Crystal record: Ti2SiO2 (I-4m2)

This crystal was built from Ti2CO2 (I-4m2; itself a randomly generated crystal) by replacing C by Si.

Method
The geometry is from PBE+D3(BJ) (VASP, 520 eV cutoff) under symmetry constraints. Values from LDA+U (Quantum ESPRESSO; U = 3 eV on Ti 3d with ortho-atomic projectors) and r2SCAN+rVV10 (VASP) follow a separate relaxation.

Computing times, on virtual CPUs of a shared server
Method | k-points | One run
PBE+D3(BJ) (VASP) | 7×7×7 | not given
LDA+U (Quantum ESPRESSO) | 7×7×7 | 2.1 min on 1 CPU
r2SCAN+rVV10 (VASP) | 7×7×7 | not given
One run is the wall time to compute the 5-atom cell from scratch, at fixed geometry with those k-points, plus any analysis of its bands, orbitals and charges, which differs between methods.

The cell's proportions changed by 33% as it relaxed. A machine-learned potential finds that this structure, once disturbed, distorts and gains at least 363 meV per atom.

Structure
The crystal is tetragonal (I-4m2). Its primitive cell in POSCAR format:
Ti2SiO2
1.0
-3.0648 0 0
0 3.0648 0
1.5324 -1.5324 -8.3444
Si O Ti
1 2 2
Direct
0.5 0.5 0
0.8146 0.8146 0.6293
0.1854 0.1854 0.3707
0.6288 0.1288 0.2576
0.8712 0.3712 0.7424

Ti has 2 O at 1.80 and 2 Si at 2.64 Å.

Properties
Property | Method and value
Band gap (eV) | PBE+D3(BJ) gives 0.00, LDA+U gives 0.00, r2SCAN+rVV10 gives 0.12
Formation energy (eV/atom) | PBE+D3(BJ) gives −1.546
Volume per atom (Å³) | PBE+D3(BJ) gives 15.68, LDA+U gives 15.17, r2SCAN+rVV10 gives 15.67
Highest TO phonon at Γ (cm⁻¹) | PBE+D3(BJ) gives 660

It has no band gap in PBE+D3(BJ). The machine-learned potential SevenNet-0+D3(BJ) has no result, as it relaxes the crystal to another structure.

Stability
At 0 K, PBE+D3(BJ) finds it unstable, with imaginary vibration at the zone centre (down to 75i cm⁻¹).